Relaxed point defects in AgIrS2O8 (C2/m)

Each is one defect in a periodic cell, named by the atoms that it adds and removes. Nearby atoms may have rearranged, and its site needn't be the most stable one. Unless it was free, the lattice is the bulk crystal's, which may come from another functional.

O in place of one Ir atom (Ag8Ir7O65S16, charge -2, atomic moments summing to 0.8 μB), loosely relaxed in r2SCAN:
96
Lattice="-7.6899 0 -7.1859 -8.2533 0 7.4673 -0.2817 10.3291 7.3266" pbc="T T T"
O -7.526 1.62 -5.486
O -5.92 0.006 -3.055
O -9.798 2.586 -3.06
O -4.014 1.218 -2.128
S -4.959 0 -2.018
O -8.001 3.853 -2.034
O -11.992 1.192 -1.893
O -8.116 6.534 -1.946
S -12.911 0.002 -1.807
S -8.969 2.691 -1.806
O -8.177 1.502 -1.646
O -5.637 4.993 -0.769
O -5.386 0.014 -0.624
O -9.757 3.035 -0.64
O -13.572 0.016 -0.537
Ag -4.062 2.576 -0.017
Ag -7.976 5.163 0.141
Ag -11.894 2.576 0.223
Ag -15.901 0.02 0.306
O -6.13 7.186 0.925
O -6.249 2.539 0.988
O -14.079 3.023 1.007
O -10.293 5.313 1.041
O -7.714 8.772 1.812
S -3.102 0.004 2.122
O -3.782 6.404 2.147
S -6.93 7.592 2.065
S -6.966 2.573 2.229
S -14.892 2.738 2.17
O -7.845 3.79 2.249
S -2.993 5.131 2.159
O -11.845 1.215 2.284
O -3.91 1.231 2.262
O -7.877 1.373 2.293
O -11.804 3.958 2.299
O -3.98 3.999 2.317
S -10.965 5.199 2.298
O -7.936 6.465 2.322
O -11.91 6.372 2.43
O -6.142 7.745 3.326
O -14.112 2.571 3.434
O -2.149 5.14 3.369
O -8.85 10.312 3.379
O -6.156 2.574 3.464
O -10.131 5.17 3.515
O -10.166 10.323 3.634
Ir -4.128 7.759 3.677
Ir -8.106 -0.001 3.806
Ir -12.1 2.566 3.807
Ir -4.125 2.61 3.807
Ir -8.118 5.119 3.817
Ir -12.093 7.722 3.95
O -2.101 7.769 4.03
O -6.1 5.182 4.101
O -6.082 0.009 4.179
O -10.074 2.566 4.165
O -14.061 5.161 4.229
O -10.082 7.75 4.294
O -4.262 6.327 5.139
O -4.328 9.085 5.219
O -8.312 3.705 5.33
O -4.461 3.924 5.331
O -12.263 3.969 5.293
S -5.254 5.21 5.306
S -1.29 7.766 5.26
O -8.424 1.291 5.374
S -9.268 2.549 5.399
S -13.224 5.115 5.44
O -8.391 6.381 5.375
O -12.396 6.38 5.457
O -12.309 9.112 5.453
S -9.269 7.629 5.557
O -8.395 8.764 5.674
O -1.996 7.815 6.506
O -9.977 2.588 6.642
O -5.91 5.358 6.568
O -10.075 7.376 6.732
Ag -4.339 7.744 7.314
Ag -8.046 10.32 7.398
Ag -8.265 5.163 7.464
Ag -12.257 7.753 7.552
O -6.534 7.709 8.312
O -10.561 10.303 8.295
O -2.622 10.324 8.257
O -10.585 4.978 8.367
O -8.098 3.972 9.561
O -8.222 6.638 9.635
S -7.246 7.771 9.554
O -8.055 9.047 9.562
O -12.17 9.139 9.638
O -4.213 9.12 9.598
S -11.244 10.324 9.553
O -6.433 7.749 10.787
O -10.399 10.318 10.767
Ir -8.391 5.212 11.13
O -8.606 8.95 12.647

O in place of one S atom (Ag8Ir8O65S15, charge +2), loosely relaxed in r2SCAN:
96
Lattice="-7.6899 0 -7.1859 -8.2533 0 7.4673 -0.2817 10.3291 7.3266" pbc="T T T"
O -7.596 1.431 -5.067
O -9.852 0.007 -3.803
O -5.878 0.001 -3.735
Ir -7.783 0.008 -3.592
Ir -7.808 5.148 -3.483
O -9.796 2.577 -3.104
O -7.999 1.341 -2.056
O -3.911 1.446 -2.127
O -8.014 3.763 -1.984
O -8.027 6.512 -1.968
S -12.936 0.001 -1.85
O -12.002 1.184 -1.931
S -8.917 2.55 -1.928
O -5.601 5.078 -0.716
O -13.625 0.018 -0.596
O -9.535 2.495 -0.634
Ag -4.98 1.797 -0.407
Ag -0.088 0.002 -0.029
Ag -8.001 0.015 0.142
Ag -7.964 5.198 0.155
Ag -11.865 2.551 0.268
O -6.267 7.715 0.941
O -6.352 2.727 0.992
O -10.243 5.214 1.036
O -10.261 0.002 1.103
O -14.216 2.612 1.094
S -2.947 5.1 2.136
O -3.716 6.422 2.146
S -3.006 0.012 2.163
O -3.859 1.265 2.2
S -6.943 7.72 2.202
O -7.84 1.348 2.275
S -14.905 2.612 2.347
S -7.002 2.606 2.274
O -3.969 4.023 2.309
S -10.932 5.227 2.287
O -7.819 6.495 2.296
O -7.877 8.908 2.262
S -10.942 0.007 2.371
O -11.821 1.239 2.433
O -7.951 3.759 2.384
O -11.792 3.968 2.364
O -11.871 6.39 2.383
O -2.11 5.091 3.358
O -6.077 7.724 3.418
O -6.139 2.584 3.456
O -10.103 5.238 3.516
O -10.094 0.002 3.575
O -14.061 2.595 3.58
Ir -8.079 0.005 3.805
Ir -4.122 2.568 3.76
Ir -8.102 5.18 3.841
Ir -4.048 7.664 3.767
Ir -12.04 2.655 3.941
Ir -12.09 7.772 3.89
O -2.054 7.704 4.024
O -6.061 0.003 4.101
O -6.081 5.17 4.121
O -10.041 2.644 4.182
O -10.077 7.778 4.203
O -14.037 5.168 4.281
O -5.167 10.309 4.396
O -4.096 6.122 5.054
O -4.218 8.802 5.222
O -8.296 1.394 5.292
O -12.167 4.1 5.344
S -5.212 5.139 5.312
O -8.318 6.565 5.34
S -1.232 7.735 5.274
O -8.274 8.985 5.262
S -9.208 2.598 5.424
O -8.321 3.829 5.37
O -4.512 3.806 5.368
S -9.207 7.788 5.388
O -12.328 9.105 5.42
S -13.19 5.204 5.49
O -12.382 6.478 5.462
O -1.917 7.766 6.519
O -5.845 5.423 6.569
O -9.88 2.547 6.675
O -9.832 7.85 6.678
Ag -5.392 8.398 6.838
O -6.237 10.285 6.989
Ag -8.258 5.156 7.479
Ag -12.182 7.782 7.565
O -2.607 10.3 8.232
O -10.523 5.004 8.349
O -6.677 7.556 8.313
O -8.079 3.846 9.618
S -7.3 7.722 9.605
O -8.111 8.994 9.597
O -4.223 9.158 9.583
O -8.266 6.587 9.738
O -12.127 9.125 9.765
O -6.418 7.735 10.771
O -8.578 8.945 12.626

O in place of one S atom (Ag8Ir8O65S15, charge -2, atomic moments summing to 1.8 μB), loosely relaxed in r2SCAN:
96
Lattice="-7.6899 0 -7.1859 -8.2533 0 7.4673 -0.2817 10.3291 7.3266" pbc="T T T"
O -7.335 1.274 -5.254
O -9.873 0.014 -3.909
Ir -7.777 0.015 -3.678
O -9.822 2.577 -3.187
O -7.867 1.555 -2.307
O -5.5 0.145 -2.197
O -7.791 6.61 -2.117
O -11.931 1.125 -2.043
O -3.723 1.574 -1.99
S -8.927 2.559 -2.019
S -12.924 0.012 -1.883
O -8.221 3.895 -1.921
O -5.578 5.022 -0.756
O -9.559 2.313 -0.746
O -13.598 0.122 -0.622
Ag -5.033 1.679 -0.392
Ag -0.198 0.001 -0.082
Ag -8.37 0.04 0.131
Ag -7.898 5.185 0.147
Ag -11.828 2.523 0.259
O -6.26 0.123 0.41
O -6.494 2.866 0.958
O -10.185 5.32 1.012
O -6.171 7.72 0.988
O -14.18 2.816 1.071
S -3.053 0.012 2.091
O -3.82 1.317 2.079
S -2.947 5.119 2.065
O -3.677 6.44 2.061
S -7.08 2.629 2.246
O -11.732 3.984 2.238
S -10.923 5.25 2.238
O -7.723 6.426 2.248
S -6.882 7.682 2.233
O -7.897 1.376 2.27
S -14.846 2.59 2.323
O -3.995 4.073 2.278
O -7.863 8.821 2.279
O -11.884 6.393 2.36
O -11.817 1.241 2.457
O -8.064 3.744 2.457
O -2.079 5.101 3.265
O -6.157 2.59 3.389
O -14.001 2.584 3.529
O -10.112 5.254 3.487
O -6.072 7.69 3.47
Ir -4.14 2.569 3.687
Ir -4.028 7.603 3.844
Ir -11.972 2.666 3.935
Ir -16.028 5.122 3.942
Ir -8.108 5.201 3.856
Ir -12.106 7.775 3.872
O -6.15 10.266 3.871
O -6.061 0.011 4.08
O -6.092 5.152 4.148
O -2.013 7.643 4.115
O -9.968 2.635 4.213
O -10.084 7.775 4.184
O -14.005 5.114 4.256
O -4.012 5.921 4.981
O -8.103 1.504 5.175
O -8.351 9.062 5.232
O -12.064 4.183 5.284
S -5.191 5.071 5.315
O -8.277 6.647 5.323
S -1.117 7.706 5.29
S -9.119 2.594 5.423
O -4.594 3.683 5.365
O -8.357 3.913 5.439
S -9.205 7.833 5.361
O -12.391 9.073 5.444
S -13.15 5.186 5.463
O -12.437 6.516 5.469
O -4.109 8.511 5.483
O -5.795 5.366 6.576
O -1.657 7.594 6.6
O -9.85 7.863 6.647
O -9.704 2.421 6.708
Ag -5.581 9.043 6.719
Ag -8.165 5.144 7.491
Ag -12.139 7.808 7.576
O -2.662 10.223 8.155
O -10.526 4.967 8.276
O -6.611 7.71 8.283
O -10.768 10.151 8.427
O -8.029 6.38 9.56
S -7.271 7.696 9.55
O -4.305 9.206 9.575
O -8.223 3.631 9.716
O -8.294 8.774 9.721
S -11.316 10.289 9.759
O -12.273 9.169 9.991
O -6.421 7.752 10.751
O -10.368 10.302 10.879
Ir -8.352 10.32 11.11
O -8.601 9.02 12.683

O in place of one S atom (Ag8Ir8O65S15, charge -4), loosely relaxed in r2SCAN:
96
Lattice="-7.6899 0 -7.1859 -8.2533 0 7.4673 -0.2817 10.3291 7.3266" pbc="T T T"
O -7.404 1.366 -5.272
O -9.902 0.003 -3.817
Ir -7.743 0.013 -3.754
Ir -7.831 5.11 -3.436
O -9.831 2.548 -3.145
O -5.138 0.002 -2.689
O -7.858 1.504 -2.311
S -8.919 2.494 -1.99
S -12.946 -0.001 -1.859
O -12.037 1.192 -1.931
O -3.749 1.705 -1.948
O -8.225 3.828 -1.856
O -7.912 6.51 -1.945
O -9.552 2.204 -0.726
O -5.525 4.971 -0.71
O -13.63 0.009 -0.596
Ag -5.161 1.334 -0.589
Ag -7.821 5.187 0.205
Ag -11.852 2.453 0.266
O -6.211 0.009 0.633
O -6.488 2.755 0.942
O -6.204 7.546 0.93
O -10.176 5.469 0.999
O -14.216 2.886 1.063
O -3.674 6.373 1.99
O -11.643 3.964 2.127
S -2.948 5.07 2.073
O -7.759 8.914 2.114
S -3.045 0.003 2.156
O -3.908 1.236 2.188
S -7.079 2.648 2.235
S -10.915 5.267 2.21
S -6.892 7.685 2.186
S -14.877 2.649 2.321
O -3.994 4.015 2.277
O -7.866 6.54 2.329
O -8.032 1.503 2.364
O -7.927 3.899 2.366
O -11.96 6.324 2.414
O -11.871 1.229 2.502
O -2.134 5.076 3.319
O -6.174 2.574 3.399
O -6.057 7.7 3.393
O -14.019 2.636 3.51
O -10.103 5.262 3.458
O -6.091 10.324 3.503
O -10.105 -0.001 3.567
Ir -4.158 2.563 3.73
Ir -4.012 7.595 3.792
Ir -11.98 2.73 3.915
Ir -8.108 5.218 3.882
Ir -12.122 7.767 3.873
O -1.992 7.635 4.119
O -9.964 2.683 4.245
O -6.089 5.188 4.179
O -10.1 7.785 4.177
O -14.063 5.131 4.327
O -4.043 5.999 5.064
O -8.182 8.903 5.063
O -12.016 4.313 5.201
O -8.178 1.43 5.253
S -1.141 7.722 5.317
S -9.195 7.849 5.339
S -9.119 2.607 5.448
O -4.576 3.726 5.39
O -8.252 3.861 5.412
S -5.187 5.11 5.351
O -8.445 6.545 5.439
O -4.022 8.595 5.413
O -12.33 9.125 5.408
S -13.152 5.211 5.492
O -12.532 6.589 5.526
O -5.82 5.358 6.611
O -1.698 7.765 6.622
O -9.841 8.079 6.608
O -9.685 2.515 6.748
Ag -5.448 9.033 6.728
Ag -0.528 10.326 7.207
Ag -8.119 5.141 7.535
Ag -8.536 10.324 7.476
Ag -12.115 7.877 7.596
O -2.611 10.324 8.24
O -10.463 4.867 8.327
O -6.75 7.602 8.274
O -10.715 10.308 8.426
O -4.204 9.11 9.527
S -7.346 7.671 9.566
O -8.238 3.705 9.73
O -8.154 6.386 9.67
O -8.331 8.785 9.721
S -11.31 10.324 9.748
O -12.17 9.108 9.856
O -6.447 7.753 10.735
Ir -8.371 10.327 11.109
O -6.353 10.327 11.431
O -8.5 8.943 12.619

O in place of one S atom (Ag8Ir8O65S15, charge -1, atomic moments summing to 2.8 μB), loosely relaxed in r2SCAN:
96
Lattice="-7.6899 0 -7.1859 -8.2533 0 7.4673 -0.2817 10.3291 7.3266" pbc="T T T"
O -7.436 1.308 -5.273
O -5.81 0.034 -3.742
Ir -7.748 0.056 -3.659
O -9.791 2.574 -3.171
O -7.816 1.583 -2.287
O -7.74 6.672 -2.188
O -11.875 1.046 -2.072
O -4.13 1.332 -2.137
S -8.891 2.585 -2.007
O -8.196 3.93 -1.942
O -9.503 2.34 -0.726
O -5.626 5.33 -0.747
O -13.572 0.138 -0.603
Ag -5.165 2.12 -0.448
Ag -8.212 0.024 0.13
Ag -7.946 5.244 0.15
O -6.092 0.336 0.165
Ag -11.823 2.555 0.286
O -14.249 2.804 1.015
O -6.576 3.004 1.011
O -6.194 7.756 1.033
O -10.159 5.134 1.077
S -3.02 0.017 2.137
O -3.723 1.352 2.073
S -2.969 5.113 2.057
O -3.708 6.443 2.068
O -7.798 1.293 2.23
S -14.933 2.619 2.261
S -7.096 2.619 2.305
O -4.011 4.068 2.3
S -10.916 5.214 2.293
O -7.668 6.375 2.302
O -11.75 6.462 2.296
S -6.883 7.672 2.286
O -11.799 1.24 2.395
O -11.835 4.027 2.366
O -7.906 8.765 2.381
O -8.164 3.594 2.653
O -2.077 5.099 3.235
O -6.122 2.571 3.395
O -14.11 2.652 3.484
O -6.038 7.692 3.51
O -10.125 10.323 3.465
O -10.135 5.213 3.561
Ir -4.11 2.548 3.701
Ir -8.085 0.002 3.817
Ir -3.997 7.575 3.837
Ir -12.118 2.599 3.928
Ir -16.027 5.15 3.9
Ir -8.133 5.174 3.918
Ir -12.062 7.762 3.861
O -6.076 0.008 4.112
O -1.991 7.617 4.055
O -6.111 5.117 4.193
O -14.012 5.195 4.245
O -10.043 7.788 4.199
O -10.125 2.562 4.282
O -5.369 10.253 4.669
O -4.003 5.89 4.972
O -8.15 1.555 5.168
S -5.183 5.044 5.338
O -12.17 6.291 5.312
O -8.211 6.699 5.31
S -1.121 7.692 5.259
O -8.322 9.116 5.278
O -4.581 3.655 5.384
S -9.164 7.863 5.376
S -9.236 2.563 5.46
O -12.428 3.893 5.505
O -8.546 3.921 5.507
S -13.189 5.201 5.47
O -4.05 8.478 5.46
O -12.454 8.991 5.476
S -13.197 10.313 5.458
O -1.707 7.488 6.541
O -5.756 5.348 6.611
O -9.829 2.313 6.731
O -9.812 7.875 6.662
Ag -5.222 9.123 6.925
Ag -0.433 10.317 7.279
Ag -8.168 5.208 7.466
Ag -12.158 7.739 7.537
O -10.589 4.972 8.248
O -6.65 7.826 8.241
O -2.649 10.128 8.202
O -10.659 10.165 8.444
O -8.009 6.413 9.519
S -7.259 7.733 9.532
O -8.285 3.685 9.643
O -8.283 8.809 9.744
O -4.357 9.29 9.673
S -11.279 10.287 9.742
O -12.216 9.142 9.951
O -6.378 7.759 10.707
O -10.382 10.316 10.907
O -8.691 9.05 12.723

O in place of one S atom (Ag8Ir8O65S15, charge -3, atomic moments summing to 2.7 μB), loosely relaxed in r2SCAN:
96
Lattice="-7.6899 0 -7.1859 -8.2533 0 7.4673 -0.2817 10.3291 7.3266" pbc="T T T"
O -7.375 1.323 -5.282
O -9.923 0.001 -3.834
Ir -7.787 0.022 -3.73
O -5.854 0.001 -3.662
Ir -7.812 5.116 -3.478
O -9.833 2.567 -3.16
O -7.863 1.537 -2.321
O -11.999 1.169 -1.958
O -3.718 1.585 -1.999
S -8.923 2.526 -2.002
O -7.844 6.573 -2.036
O -8.228 3.866 -1.883
S -12.944 0.007 -1.848
O -9.549 2.257 -0.731
O -5.565 4.981 -0.729
O -13.629 0.062 -0.59
Ag -5.054 1.502 -0.476
Ag -0.253 0.006 -0.096
Ag -7.877 5.184 0.166
Ag -11.846 2.511 0.254
O -6.193 0.031 0.445
O -6.175 7.69 0.949
O -6.428 2.779 0.962
O -10.195 5.394 0.996
O -14.213 2.868 1.057
O -3.706 6.392 2.038
S -2.959 5.093 2.08
S -3.079 0.006 2.152
O -3.887 1.28 2.151
S -7.054 2.624 2.238
O -11.709 3.984 2.185
S -10.925 5.259 2.222
S -6.877 7.706 2.202
O -7.847 8.855 2.201
O -7.932 1.415 2.304
S -14.868 2.622 2.314
O -3.993 4.029 2.282
O -7.744 6.464 2.253
O -11.831 1.239 2.445
O -7.983 3.806 2.38
O -11.919 6.369 2.393
O -2.119 5.095 3.306
O -6.172 2.594 3.418
O -6.057 7.727 3.426
O -14.01 2.616 3.507
O -10.1 5.244 3.46
Ir -4.156 2.574 3.726
Ir -8.095 5.207 3.84
Ir -4.006 7.638 3.808
Ir -11.973 2.679 3.912
Ir -12.126 7.763 3.891
O -6.068 0.004 4.109
O -1.989 7.638 4.093
O -9.964 2.652 4.213
O -6.077 5.188 4.154
O -10.101 7.76 4.176
O -14.039 5.12 4.292
O -5.697 10.326 4.918
O -4.054 6.036 5.071
O -8.292 8.997 5.147
O -8.138 1.474 5.217
O -12.057 4.214 5.251
S -5.193 5.125 5.339
S -1.139 7.717 5.296
S -9.201 7.832 5.341
S -9.122 2.606 5.424
O -4.56 3.749 5.379
O -8.311 3.896 5.409
O -8.341 6.591 5.353
O -3.986 8.686 5.396
O -12.367 9.099 5.445
S -13.159 5.18 5.482
O -12.477 6.528 5.506
O -5.835 5.367 6.594
O -1.71 7.661 6.597
O -9.844 7.926 6.627
O -9.702 2.483 6.717
Ag -5.332 8.887 6.874
Ag -8.555 10.321 7.445
Ag -8.169 5.147 7.504
Ag -12.112 7.825 7.591
O -2.663 10.262 8.227
O -10.502 4.922 8.313
O -6.672 7.653 8.307
O -10.704 10.252 8.395
O -8.103 6.388 9.623
S -7.312 7.682 9.58
O -4.296 9.159 9.576
O -8.242 3.667 9.725
O -8.308 8.786 9.731
S -11.288 10.315 9.717
O -12.195 9.142 9.873
O -6.45 7.744 10.776
O -10.369 10.323 10.862
Ir -8.36 10.326 11.117
O -8.574 9 12.671

Ag in place of one O atom (Ag9Ir8O63S16, charge +1), loosely relaxed in r2SCAN:
96
Lattice="-7.6899 0 -7.1859 -8.2533 0 7.4673 -0.2817 10.3291 7.3266" pbc="T T T"
O -7.597 1.362 -5.024
Ir -7.811 0 -3.494
O -5.817 0.002 -3.163
O -9.784 2.569 -3.126
O -4.078 1.246 -2.021
O -8.043 1.364 -1.957
O -8.039 3.804 -2.018
O -8.016 6.547 -2.03
S -12.933 0 -1.862
S -4.965 0.001 -1.933
O -12.039 1.215 -1.93
S -8.939 2.599 -1.917
O -5.636 5.175 -0.736
O -9.605 2.61 -0.647
Ag -8.367 0.001 0.085
Ag -3.863 2.73 0.063
Ag -7.975 5.248 0.116
Ag -11.979 2.59 0.219
Ag -15.871 0.002 0.303
O -2.283 0.001 0.875
O -6.285 2.467 0.932
O -10.44 0.003 1.004
O -10.303 5.166 1.005
O -6.31 7.773 0.955
O -14.282 2.561 1.095
S -2.95 -0.001 2.142
S -2.994 5.169 2.138
O -3.881 1.203 2.193
S -6.983 2.556 2.198
O -7.831 3.794 2.219
O -3.888 3.944 2.207
O -3.892 6.376 2.217
S -6.983 7.753 2.221
S -11.049 0 2.307
O -7.904 1.356 2.273
S -10.966 5.159 2.278
O -7.879 6.535 2.266
O -7.883 8.964 2.307
O -11.932 1.213 2.394
S -14.955 2.576 2.361
O -11.861 3.949 2.354
O -11.864 6.38 2.352
O -2.141 5.157 3.342
O -6.137 2.559 3.403
O -6.148 7.734 3.437
O -10.152 0.001 3.475
O -10.113 5.17 3.482
O -10.115 10.328 3.504
O -14.12 2.596 3.578
Ir -4.12 2.58 3.735
Ir -8.125 0 3.813
Ir -8.089 5.159 3.777
Ir -4.129 7.738 3.754
Ir -12.099 2.593 3.895
Ir -12.091 7.749 3.875
O -6.096 -0.001 4.112
O -6.072 5.149 4.106
O -2.103 7.745 4.057
O -10.073 2.585 4.196
O -14.044 5.181 4.248
O -10.066 7.759 4.203
O -8.334 1.361 5.333
O -8.304 3.788 5.3
O -4.351 3.919 5.266
S -5.24 5.142 5.325
O -4.327 6.345 5.258
O -8.314 6.531 5.304
S -1.242 7.745 5.254
O -4.359 9.084 5.305
S -9.213 2.586 5.394
O -12.295 3.987 5.397
O -12.326 6.413 5.411
S -9.219 7.731 5.41
O -8.329 8.97 5.373
O -12.315 9.118 5.392
S -13.212 5.187 5.466
O -1.894 7.716 6.533
O -5.917 5.15 6.589
O -9.865 2.608 6.673
O -9.884 7.714 6.681
O -13.886 10.326 6.73
Ag -8.259 5.081 7.443
Ag -4.142 7.596 7.391
Ag -12.26 7.738 7.547
Ag -5.874 10.323 7.836
O -10.584 5.167 8.333
O -6.569 7.869 8.26
O -8.108 6.529 9.542
S -7.266 7.772 9.526
O -4.16 9.122 9.517
O -8.165 3.79 9.596
O -8.194 8.966 9.606
O -12.21 9.113 9.716
O -6.42 7.769 10.731
Ir -8.372 5.17 11.104
O -8.623 8.975 12.664

Ag in place of one O atom (Ag9Ir8O63S16, charge -1), loosely relaxed in r2SCAN:
96
Lattice="-7.6899 0 -7.1859 -8.2533 0 7.4673 -0.2817 10.3291 7.3266" pbc="T T T"
O -5.832 0.003 -3.345
O -9.754 2.607 -3.294
O -7.927 1.395 -2.352
O -11.767 0.974 -2.153
O -4.013 1.075 -2.23
S -8.826 2.549 -2.133
O -7.975 3.795 -2.143
O -8.384 6.374 -1.857
S -12.847 0.003 -1.795
O -5.713 0.096 -0.854
O -9.459 2.455 -0.838
O -5.562 5.357 -0.657
O -13.315 0.276 -0.465
Ag -8.01 0.082 0.047
Ag -4.189 2.449 0.003
Ag -8.013 5.01 0.084
Ag -11.691 2.707 0.234
O -13.986 2.937 0.928
O -6.386 7.834 0.943
O -6.405 2.243 1.002
O -10.37 4.997 1.035
Ag -14.695 0.164 1.284
Ag -0.965 1.659 1.264
O -3.765 1.338 2.098
S -14.865 2.963 2.107
S -3.01 5.158 2.112
O -3.748 6.483 2.083
O -7.726 3.809 2.219
O -7.703 6.265 2.179
S -7.053 7.622 2.205
S -10.962 0.043 2.298
O -11.698 1.367 2.271
S -7.014 2.49 2.283
O -4.064 4.104 2.347
S -10.977 5.201 2.327
O -11.635 6.563 2.318
O -8.196 8.534 2.43
O -8.091 1.492 2.555
O -12.059 4.203 2.562
O -2.128 5.161 3.288
O -10.139 10.166 3.319
O -14.123 2.622 3.391
O -6.167 7.704 3.386
O -6.116 2.489 3.45
O -10.074 5.109 3.484
Ir -8.12 10.258 3.517
Ir -4.091 2.563 3.709
Ir -4.141 7.746 3.674
Ir -8.074 5.076 3.807
Ir -12.157 2.612 3.862
Ir -12.096 7.732 3.961
O -2.151 7.822 4.05
O -6.066 5.115 4.128
O -6.148 0.049 4.32
O -10.128 2.585 4.297
O -10.094 7.727 4.336
O -14.087 5.317 4.355
O -4.132 6.196 5.012
S -5.322 10.298 5.208
O -8.284 3.672 5.35
O -4.42 3.818 5.32
S -5.164 5.143 5.289
O -12.094 6.149 5.294
S -1.352 7.739 5.296
O -4.548 8.992 5.254
O -8.381 6.38 5.372
O -8.525 1.24 5.526
S -9.27 2.54 5.482
O -12.59 3.789 5.501
S -13.212 5.171 5.518
S -9.259 7.629 5.562
O -8.365 8.779 5.621
O -12.492 8.959 5.567
O -2.063 7.899 6.524
O -5.753 5.37 6.574
O -9.975 2.665 6.746
O -10.004 7.446 6.787
Ag -8.186 5.359 7.439
Ag -4.36 7.748 7.369
Ag -12.29 7.685 7.553
O -3.023 10.001 8.092
O -10.63 4.952 8.314
O -6.621 7.655 8.345
O -10.552 10.229 8.375
O -7.591 4.482 9.422
S -3.45 10.255 9.44
S -7.272 7.864 9.607
O -7.923 9.225 9.585
O -8.398 6.901 9.825
O -12.299 9.301 9.762
O -4.543 9.323 9.844
O -6.419 7.76 10.804
O -10.426 10.314 10.849
Ir -8.378 5.309 11.109
Ir -8.427 10.315 11.256
O -8.508 8.745 12.601

Ag in place of one O atom (Ag9Ir8O63S16, charge -3, atomic moments summing to 1.9 μB), loosely relaxed in r2SCAN:
96
Lattice="-7.6899 0 -7.1859 -8.2533 0 7.4673 -0.2817 10.3291 7.3266" pbc="T T T"
Ag -7.686 -0.001 -7.074
O -7.845 1.604 -5.051
Ag -5.229 0 -4.658
Ir -7.718 0 -3.743
O -10.165 -0.001 -3.635
O -9.802 2.605 -3.156
O -7.906 1.443 -2.22
O -4.061 1.238 -1.972
S -8.876 2.551 -2.005
O -8.074 3.847 -2.008
O -8.174 6.546 -1.965
O -12.076 1.227 -1.871
S -12.948 0.001 -1.816
S -5.015 0.001 -1.816
O -9.49 2.466 -0.711
O -5.836 5.502 -0.663
Ag -7.532 0.003 -0.069
Ag -3.923 2.395 0.104
Ag -8.103 5.079 0.124
Ag -11.923 2.781 0.182
O -9.71 0.003 0.687
O -6.291 2.781 0.956
O -10.365 5.106 1.044
O -6.342 7.782 0.964
O -2.359 0.003 1.074
O -14.317 2.55 1.1
O -11.523 1.186 1.767
O -4.052 1.229 2.229
O -7.709 1.303 2.166
S -6.97 2.604 2.204
O -3.865 3.915 2.22
S -3.07 5.198 2.179
O -7.824 6.353 2.201
S -7.061 7.669 2.201
S -3.141 0 2.283
S -15.033 2.66 2.34
S -11.038 5.132 2.318
O -4.03 6.33 2.287
O -8.128 8.724 2.276
O -8.014 3.674 2.362
O -11.981 3.982 2.41
O -11.853 6.4 2.373
O -10.003 0.001 3.152
O -6.156 2.625 3.437
O -2.19 5.231 3.366
O -6.256 7.673 3.435
O -10.16 5.099 3.507
O -14.225 2.655 3.571
Ir -8.059 0.001 3.703
Ir -4.149 2.587 3.769
Ir -8.135 5.105 3.823
Ir -4.219 7.816 3.769
Ir -12.188 2.515 3.908
Ir -12.121 7.742 3.911
O -6.064 0.001 4.138
O -2.184 7.859 4.104
O -10.155 2.473 4.247
O -6.12 5.126 4.22
O -10.084 7.724 4.172
O -14.092 5.202 4.36
O -8.186 8.884 5.105
O -8.295 1.351 5.254
O -4.324 3.948 5.304
O -8.357 6.479 5.319
S -9.157 7.778 5.323
S -1.29 7.826 5.26
S -9.262 2.503 5.402
O -8.454 3.783 5.363
O -12.302 6.386 5.449
O -4.333 9.101 5.351
S -5.332 5.088 5.483
O -12.351 9.11 5.451
S -13.305 5.241 5.624
O -4.536 6.307 5.602
O -12.505 4.025 5.741
O -9.77 7.862 6.617
O -1.871 7.9 6.572
O -9.843 2.43 6.715
O -6.115 4.823 6.663
O -13.939 10.327 6.757
O -5.516 10.328 7.005
Ag -4.204 7.933 7.428
Ag -8.386 5.248 7.451
Ag -12.201 7.544 7.512
O -6.572 7.55 8.283
O -10.652 5.245 8.372
O -11.798 9.136 9.092
S -10.914 10.328 9.112
O -8.106 3.975 9.529
S -7.251 7.726 9.531
O -7.991 9.027 9.493
O -4.327 9.095 9.553
O -8.295 6.655 9.689
O -6.439 7.705 10.764
Ir -8.418 5.223 11.149
O -8.577 8.978 12.579
